Relaxed structures: Pm-3m PrMg(100) on Cmmm BiTi8O7(010)

6 cells of PrMg(100) on 4 of BiTi8O7(010), with [010] along [100]; the film is strained by +2.7% and −0.3% in the plane and −2.3% along its normal. The learned potential PET-MAD placed the film on the substrate, for up to three pairs of terminations. DFT then relaxed up to 6 Å on each side of the interface, with the rest of the substrate held and the rest of the film rigid, and the same atoms of each slab alone.

The interface (8 Bi, 18 Mg, 56 O, 18 Pr and 64 Ti atoms), relaxed in r2SCAN+rVV10:
164
Lattice="0 7.7975 0 -12.0486 0 0 0 0 40.32" pbc="T T F"
Bi -12.046 7.787 6.776
Bi -9.033 7.787 6.776
Bi -6.021 7.787 6.776
Bi -3.009 7.787 6.776
O -9.039 3.889 6.946
O -6.027 3.889 6.946
O -3.015 3.889 6.946
O -0.003 3.889 6.946
Ti -10.543 2.537 7.216
Ti -7.531 2.537 7.216
Ti -4.519 2.537 7.216
Ti -1.507 2.537 7.216
Ti -10.547 5.237 7.221
Ti -7.535 5.237 7.221
Ti -4.523 5.237 7.221
Ti -1.51 5.237 7.221
O -10.541 2.519 9.109
O -7.529 2.519 9.109
O -4.517 2.519 9.109
O -1.505 2.519 9.109
O -10.544 5.274 9.112
O -7.532 5.274 9.112
O -4.519 5.274 9.112
O -1.507 5.274 9.112
Ti -9.038 1.415 9.963
Ti -6.026 1.415 9.963
Ti -3.013 1.415 9.963
Ti -0.001 1.415 9.963
Ti -9.037 6.378 9.966
Ti -6.025 6.378 9.966
Ti -3.013 6.378 9.966
Ti 0 6.378 9.966
O -10.545 7.796 10.043
O -7.533 7.796 10.043
O -4.52 7.796 10.043
O -1.508 7.796 10.043
Ti -10.543 3.896 10.528
Ti -7.531 3.896 10.528
Ti -4.519 3.896 10.528
Ti -1.507 3.896 10.528
Ti -10.543 0 12.042
Ti -7.53 0 12.042
Ti -4.518 0 12.042
Ti -1.506 0 12.042
O -10.543 3.899 12.503
O -7.53 3.899 12.503
O -4.518 3.899 12.503
O -1.506 3.899 12.503
Ti -9.037 2.465 12.603
Ti -6.024 2.465 12.603
Ti -3.012 2.465 12.603
Ti 0 2.465 12.603
Ti -9.037 5.332 12.603
Ti -6.024 5.332 12.603
Ti -3.012 5.332 12.603
Ti 0 5.332 12.603
O -10.543 1.374 13.461
O -7.53 1.374 13.461
O -4.518 1.374 13.461
O -1.506 1.374 13.461
O -10.543 6.423 13.461
O -7.53 6.423 13.461
O -4.518 6.423 13.461
O -1.506 6.423 13.461
O -9.037 0 15.471
O -6.024 0 15.471
O -3.012 0 15.471
O 0 0 15.471
Ti -10.543 1.369 15.471
Ti -7.53 1.369 15.471
Ti -4.518 1.369 15.471
Ti -1.506 1.369 15.471
Bi -9.037 3.899 15.471
Bi -6.024 3.899 15.471
Bi -3.012 3.899 15.471
Bi 0 3.899 15.471
Ti -10.543 6.428 15.471
Ti -7.53 6.428 15.471
Ti -4.518 6.428 15.471
Ti -1.506 6.428 15.471
O -10.539 1.378 17.456
O -7.522 1.377 17.474
O -4.516 1.366 17.485
O -1.508 1.376 17.474
O -10.54 6.422 17.456
O -7.522 6.424 17.474
O -4.516 6.434 17.485
O -1.508 6.425 17.475
Ti -12.043 2.476 18.325
Ti -9.035 2.475 18.323
Ti -6.018 2.462 18.346
Ti -3.011 2.463 18.344
Ti -12.043 5.325 18.325
Ti -9.035 5.325 18.324
Ti -6.017 5.339 18.346
Ti -3.011 5.338 18.344
O -10.539 3.9 18.428
O -7.513 3.9 18.431
O -1.514 3.9 18.431
O -4.516 3.901 18.452
Ti -10.539 0.002 18.865
Ti -7.545 0.002 18.901
Ti -4.514 0.002 18.927
Ti -1.481 0.002 18.9
Ti -10.535 3.9 20.423
Ti -7.555 3.901 20.41
Ti -4.511 3.901 20.438
Ti -1.475 3.9 20.413
O -10.537 0.001 20.922
O -7.625 0.001 20.948
O -1.4 0.001 20.947
Ti -11.99 1.511 20.916
Ti -9.083 1.511 20.916
Ti -11.99 6.289 20.915
Ti -9.084 6.29 20.915
O -4.511 0.001 20.994
Ti -6.053 1.452 20.961
Ti -2.973 1.454 20.962
Ti -6.053 6.348 20.961
Ti -2.972 6.346 20.962
O -7.541 2.385 21.898
O -4.518 2.44 21.88
O -1.482 2.384 21.903
O -7.543 5.418 21.9
O -4.517 5.363 21.885
O -1.48 5.417 21.904
O -10.535 2.513 21.955
O -10.536 5.288 21.955
Pr -8.758 3.898 23.293
Pr -0.246 3.899 23.292
Pr -7.841 7.791 23.525
Pr -1.181 7.795 23.52
Pr -4.509 7.786 23.562
Pr -4.441 3.894 23.758
Mg -10.523 1.675 25.462
Mg -10.523 6.113 25.465
Mg -6.465 2.07 25.723
Mg -6.465 5.716 25.724
Mg -2.506 2.043 25.75
Mg -2.505 5.744 25.75
Pr -8.647 3.893 27.337
Pr -0.337 3.893 27.34
Pr -8.483 7.792 27.491
Pr -4.496 7.792 27.476
Pr -0.48 7.793 27.513
Pr -4.492 3.894 27.656
Mg -10.513 1.944 29.372
Mg -6.497 1.944 29.372
Mg -2.481 1.944 29.372
Mg -10.513 5.843 29.372
Mg -6.497 5.843 29.372
Mg -2.481 5.843 29.372
Pr -8.506 3.895 31.357
Pr -4.489 3.895 31.357
Pr -0.473 3.895 31.357
Pr -8.506 7.794 31.357
Pr -4.489 7.794 31.357
Pr -0.473 7.794 31.357
Mg -10.512 1.941 33.346
Mg -6.495 1.941 33.346
Mg -2.479 1.941 33.346
Mg -10.512 5.84 33.346
Mg -6.495 5.84 33.346
Mg -2.479 5.84 33.346

The strained slab of Pm-3m PrMg(100) alone (18 Mg and 18 Pr atoms), relaxed in r2SCAN+rVV10:
36
Lattice="0 7.7975 0 -12.0486 0 0 0 0 23.04" pbc="T T F"
Pr -8.487 3.89 6.737
Pr -4.47 3.89 6.737
Pr -0.454 3.89 6.737
Pr -8.487 7.789 6.737
Pr -4.47 7.789 6.737
Pr -0.454 7.789 6.737
Mg -10.495 1.941 8.579
Mg -6.478 1.941 8.579
Mg -2.462 1.941 8.579
Mg -10.495 5.84 8.579
Mg -6.478 5.84 8.579
Mg -2.462 5.84 8.579
Pr -8.486 3.89 10.484
Pr -4.47 3.89 10.484
Pr -0.454 3.89 10.484
Pr -8.486 7.789 10.484
Pr -4.47 7.789 10.484
Pr -0.454 7.789 10.484
Mg -10.494 1.941 12.414
Mg -6.477 1.941 12.414
Mg -2.461 1.941 12.414
Mg -10.494 5.84 12.414
Mg -6.477 5.84 12.414
Mg -2.461 5.84 12.414
Pr -8.486 3.892 14.399
Pr -4.47 3.892 14.399
Pr -0.453 3.892 14.399
Pr -8.486 7.79 14.399
Pr -4.47 7.79 14.399
Pr -0.453 7.79 14.399
Mg -10.492 1.938 16.388
Mg -6.476 1.938 16.388
Mg -2.46 1.938 16.388
Mg -10.492 5.837 16.388
Mg -6.476 5.837 16.388
Mg -2.46 5.837 16.388

The interface (8 Bi, 18 Mg, 56 O, 18 Pr and 64 Ti atoms), relaxed in r2SCAN+rVV10:
164
Lattice="0 7.7975 0 -12.0486 0 0 0 0 40.96" pbc="T T F"
O -10.541 2.413 6.813
O -7.529 2.413 6.813
O -4.517 2.413 6.813
O -1.504 2.413 6.813
O -10.539 5.392 6.813
O -7.527 5.392 6.813
O -4.515 5.392 6.813
O -1.502 5.392 6.813
Ti -12.046 1.487 7.626
Ti -9.033 1.487 7.626
Ti -6.021 1.487 7.626
Ti -3.009 1.487 7.626
Ti -12.044 6.32 7.626
Ti -9.032 6.32 7.626
Ti -6.02 6.32 7.626
Ti -3.008 6.32 7.626
O -10.54 0.005 7.721
O -7.528 0.005 7.721
O -4.516 0.005 7.721
O -1.504 0.005 7.721
Ti -10.54 3.904 8.025
Ti -7.528 3.904 8.025
Ti -4.516 3.904 8.025
Ti -1.504 3.904 8.025
Ti -10.542 0.005 9.708
Ti -7.53 0.005 9.708
Ti -4.517 0.005 9.708
Ti -1.505 0.005 9.708
O -10.54 3.905 10.058
O -7.528 3.905 10.058
O -4.516 3.905 10.058
O -1.504 3.905 10.058
Ti -12.045 2.479 10.171
Ti -9.032 2.479 10.171
Ti -6.02 2.479 10.171
Ti -3.008 2.479 10.171
Ti -12.044 5.33 10.171
Ti -9.031 5.33 10.171
Ti -6.019 5.33 10.171
Ti -3.007 5.33 10.171
O -10.539 1.419 11.072
O -7.527 1.419 11.072
O -4.514 1.419 11.072
O -1.502 1.419 11.072
O -10.538 6.388 11.074
O -7.526 6.388 11.074
O -4.514 6.388 11.074
O -1.501 6.388 11.074
O -9.037 0 13.078
O -6.024 0 13.078
O -3.012 0 13.078
O 0 0 13.078
Ti -10.543 1.369 13.078
Ti -7.53 1.369 13.078
Ti -4.518 1.369 13.078
Ti -1.506 1.369 13.078
Bi -9.037 3.899 13.078
Bi -6.024 3.899 13.078
Bi -3.012 3.899 13.078
Bi 0 3.899 13.078
Ti -10.543 6.428 13.078
Ti -7.53 6.428 13.078
Ti -4.518 6.428 13.078
Ti -1.506 6.428 13.078
O -10.543 1.374 15.088
O -7.53 1.374 15.088
O -4.518 1.374 15.088
O -1.506 1.374 15.088
O -10.543 6.423 15.088
O -7.53 6.423 15.088
O -4.518 6.423 15.088
O -1.506 6.423 15.088
Ti -9.037 2.465 15.946
Ti -6.024 2.465 15.946
Ti -3.012 2.465 15.946
Ti 0 2.465 15.946
Ti -9.037 5.332 15.946
Ti -6.024 5.332 15.946
Ti -3.012 5.332 15.946
Ti 0 5.332 15.946
O -10.543 3.899 16.046
O -7.53 3.899 16.046
O -4.518 3.899 16.046
O -1.506 3.899 16.046
Ti -10.543 0 16.507
Ti -7.53 0 16.507
Ti -4.518 0 16.507
Ti -1.506 0 16.507
Ti -10.545 3.899 18.046
Ti -7.532 3.899 18.005
Ti -4.514 3.899 18.04
Ti -1.507 3.899 18.056
O -10.548 0 18.488
O -7.532 0 18.507
O -4.512 0 18.493
O -1.507 0 18.478
Ti -9.05 1.431 18.613
Ti -6.013 1.427 18.61
Ti -3.01 1.447 18.625
Ti -0.001 1.449 18.623
Ti -3.01 6.35 18.625
Ti -0.001 6.348 18.623
Ti -9.05 6.366 18.614
Ti -6.013 6.37 18.61
O -7.53 2.529 19.408
O -7.53 5.269 19.409
O -10.539 2.543 19.471
O -4.522 2.541 19.463
O -1.506 2.541 19.486
O -10.539 5.254 19.471
O -4.522 5.256 19.464
O -1.506 5.256 19.487
Bi -2.982 0 21.322
Bi -0.022 -0.001 21.279
Ti -7.524 2.477 21.343
Ti -7.526 5.32 21.345
Bi -9.092 0 21.529
Ti -10.457 2.549 21.516
Ti -4.6 2.539 21.487
Ti -10.456 5.246 21.518
Ti -4.602 5.258 21.491
Bi -5.982 0 21.561
Ti -1.515 2.586 21.561
O -11.984 3.898 21.592
O -8.935 3.897 21.559
O -6.111 3.898 21.559
O -3.092 3.898 21.583
Ti -1.516 5.209 21.562
Pr -11.834 3.895 24.244
Pr -7.655 3.894 24.182
Pr -3.332 3.893 24.238
Pr -11.567 7.792 24.303
Pr -7.619 7.789 24.339
Pr -3.671 7.791 24.319
Mg -9.657 2.047 26.226
Mg -5.582 2.066 26.215
Mg -9.658 5.738 26.226
Mg -5.581 5.719 26.215
Mg -1.578 1.847 26.308
Mg -1.578 5.938 26.308
Pr -3.573 3.893 28.144
Pr -7.603 7.791 28.122
Pr -3.662 7.791 28.147
Pr -11.654 3.892 28.167
Pr -7.619 3.893 28.156
Pr -11.567 7.791 28.153
Mg -9.622 1.943 30.045
Mg -5.606 1.943 30.045
Mg -1.589 1.943 30.045
Mg -9.622 5.841 30.045
Mg -5.606 5.841 30.045
Mg -1.589 5.841 30.045
Pr -11.63 3.893 32.029
Pr -7.614 3.893 32.029
Pr -3.598 3.893 32.029
Pr -11.63 7.792 32.029
Pr -7.614 7.792 32.029
Pr -3.598 7.792 32.029
Mg -9.62 1.94 34.018
Mg -5.604 1.94 34.018
Mg -1.588 1.94 34.018
Mg -9.62 5.839 34.018
Mg -5.604 5.839 34.018
Mg -1.588 5.839 34.018

The interface (8 Bi, 18 Mg, 56 O, 18 Pr and 64 Ti atoms), relaxed in r2SCAN+rVV10:
164
Lattice="0 7.7975 0 -12.0486 0 0 0 0 40.32" pbc="T T F"
Bi -12.046 7.787 7.293
Bi -9.033 7.787 7.293
Bi -6.021 7.787 7.293
Bi -3.009 7.787 7.293
O -9.039 3.889 7.463
O -6.027 3.889 7.463
O -3.015 3.889 7.463
O -0.003 3.889 7.463
Ti -10.543 2.537 7.734
Ti -7.531 2.537 7.734
Ti -4.519 2.537 7.734
Ti -1.507 2.537 7.734
Ti -10.547 5.237 7.738
Ti -7.535 5.237 7.738
Ti -4.523 5.237 7.738
Ti -1.51 5.237 7.738
O -10.541 2.519 9.627
O -7.529 2.519 9.627
O -4.517 2.519 9.627
O -1.505 2.519 9.627
O -10.544 5.274 9.63
O -7.532 5.274 9.63
O -4.519 5.274 9.63
O -1.507 5.274 9.63
Ti -9.038 1.415 10.48
Ti -6.026 1.415 10.48
Ti -3.013 1.415 10.48
Ti -0.001 1.415 10.48
Ti -9.037 6.378 10.483
Ti -6.025 6.378 10.483
Ti -3.013 6.378 10.483
Ti 0 6.378 10.483
O -10.545 7.796 10.56
O -7.533 7.796 10.56
O -4.52 7.796 10.56
O -1.508 7.796 10.56
Ti -10.543 3.896 11.045
Ti -7.531 3.896 11.045
Ti -4.519 3.896 11.045
Ti -1.507 3.896 11.045
Ti -10.543 0 12.56
Ti -7.53 0 12.56
Ti -4.518 0 12.56
Ti -1.506 0 12.56
O -10.543 3.899 13.021
O -7.53 3.899 13.021
O -4.518 3.899 13.021
O -1.506 3.899 13.021
Ti -9.037 2.465 13.121
Ti -6.024 2.465 13.121
Ti -3.012 2.465 13.121
Ti 0 2.465 13.121
Ti -9.037 5.332 13.121
Ti -6.024 5.332 13.121
Ti -3.012 5.332 13.121
Ti 0 5.332 13.121
O -10.543 1.374 13.979
O -7.53 1.374 13.979
O -4.518 1.374 13.979
O -1.506 1.374 13.979
O -10.543 6.423 13.979
O -7.53 6.423 13.979
O -4.518 6.423 13.979
O -1.506 6.423 13.979
O -9.037 0 15.988
O -6.024 0 15.988
O -3.012 0 15.988
O 0 0 15.988
Ti -10.543 1.369 15.988
Ti -7.53 1.369 15.988
Ti -4.518 1.369 15.988
Ti -1.506 1.369 15.988
Bi -9.037 3.899 15.988
Bi -6.024 3.899 15.988
Bi -3.012 3.899 15.988
Bi 0 3.899 15.988
Ti -10.543 6.428 15.988
Ti -7.53 6.428 15.988
Ti -4.518 6.428 15.988
Ti -1.506 6.428 15.988
O -10.533 1.356 17.998
O -7.551 1.355 17.99
O -4.489 1.364 17.993
O -1.523 1.379 17.989
O -10.539 6.435 17.998
O -7.551 6.446 17.99
O -4.488 6.431 17.989
O -1.516 6.42 17.988
Ti -12.046 2.476 18.822
Ti -6.027 2.471 18.786
Ti -9.041 5.342 18.843
Ti -6.027 5.316 18.772
Ti -0.002 5.309 18.826
Ti -9.042 2.447 18.855
Ti -3.006 2.454 18.884
O -10.513 3.893 18.912
O -7.574 3.892 18.882
O -4.471 3.89 18.899
Ti -2.999 5.328 18.859
O -1.543 3.887 18.974
Ti -7.508 0.005 19.441
Ti -4.544 0.001 19.424
Ti -1.46 0.003 19.396
Ti -10.576 7.795 19.457
Ti -10.626 3.894 20.892
Ti -7.445 3.891 20.855
Ti -4.63 3.9 20.869
Ti -1.418 3.867 20.98
Ti -2.942 6.32 21.387
O -1.528 7.788 21.397
Ti -2.994 1.44 21.498
Ti -9.031 1.474 21.521
Ti -6.009 1.483 21.544
Ti -9.037 6.317 21.465
Ti -6.015 6.31 21.452
Ti -0.053 6.337 21.527
O -10.533 7.786 21.514
O -7.536 7.789 21.477
O -4.478 7.778 21.477
Ti -0.032 1.432 21.553
O -10.523 2.542 22.345
O -7.55 2.562 22.324
O -10.535 5.282 22.338
O -7.54 5.272 22.289
O -4.433 5.327 22.343
O -4.457 2.547 22.373
O -1.596 2.491 22.484
O -1.611 5.238 22.45
Mg -3.349 3.929 23.43
Mg -4.271 7.287 23.611
Mg -10.671 3.922 23.821
Mg -7.483 3.961 23.821
Mg -10.641 7.523 23.864
Mg -7.424 7.464 24.023
Pr -1.294 1.75 24.999
Pr -1.321 5.849 25.082
Pr -5.225 1.815 25.647
Pr -9.135 1.841 25.971
Pr -5.295 5.648 26.051
Pr -9.149 5.643 26.196
Mg -11.564 3.721 27.364
Mg -2.972 3.697 27.425
Mg -11.454 7.697 27.4
Mg -3.071 7.713 27.476
Mg -7.135 7.755 27.74
Mg -7.128 3.64 27.819
Pr -9.201 1.807 29.542
Pr -5.185 1.807 29.542
Pr -1.169 1.807 29.542
Pr -9.201 5.705 29.542
Pr -5.185 5.705 29.542
Pr -1.169 5.705 29.542
Mg -11.206 3.755 31.495
Mg -7.19 3.755 31.495
Mg -3.174 3.755 31.495
Mg -11.206 7.654 31.495
Mg -7.19 7.654 31.495
Mg -3.174 7.654 31.495
Pr -9.201 1.804 33.333
Pr -5.185 1.804 33.333
Pr -1.168 1.804 33.333
Pr -9.201 5.702 33.333
Pr -5.185 5.702 33.333
Pr -1.168 5.702 33.333

The strained slab of Pm-3m PrMg(100) alone (18 Mg and 18 Pr atoms), relaxed in r2SCAN+rVV10:
36
Lattice="0 7.7975 0 -12.0486 0 0 0 0 23.04" pbc="T T F"
Mg -11.243 3.86 6.73
Mg -7.336 3.86 6.745
Mg -3.368 3.858 6.729
Mg -11.241 7.583 6.731
Mg -7.336 7.583 6.745
Mg -3.368 7.584 6.729
Pr -9.315 1.824 8.727
Pr -5.322 1.823 8.712
Pr -1.284 1.821 8.666
Pr -1.286 5.724 8.714
Pr -9.315 5.721 8.773
Pr -5.32 5.721 8.761
Mg -3.286 3.749 10.642
Mg -3.289 7.694 10.643
Mg -11.348 3.751 10.654
Mg -7.311 3.754 10.68
Mg -11.346 7.693 10.655
Mg -7.312 7.691 10.68
Pr -9.323 1.824 12.606
Pr -5.307 1.824 12.606
Pr -1.291 1.824 12.606
Pr -9.323 5.722 12.606
Pr -5.307 5.722 12.606
Pr -1.291 5.722 12.606
Mg -11.329 3.772 14.559
Mg -7.312 3.772 14.559
Mg -3.296 3.772 14.559
Mg -11.329 7.67 14.559
Mg -7.312 7.67 14.559
Mg -3.296 7.67 14.559
Pr -9.323 1.821 16.397
Pr -5.307 1.821 16.397
Pr -1.291 1.821 16.397
Pr -9.323 5.719 16.397
Pr -5.307 5.719 16.397
Pr -1.291 5.719 16.397
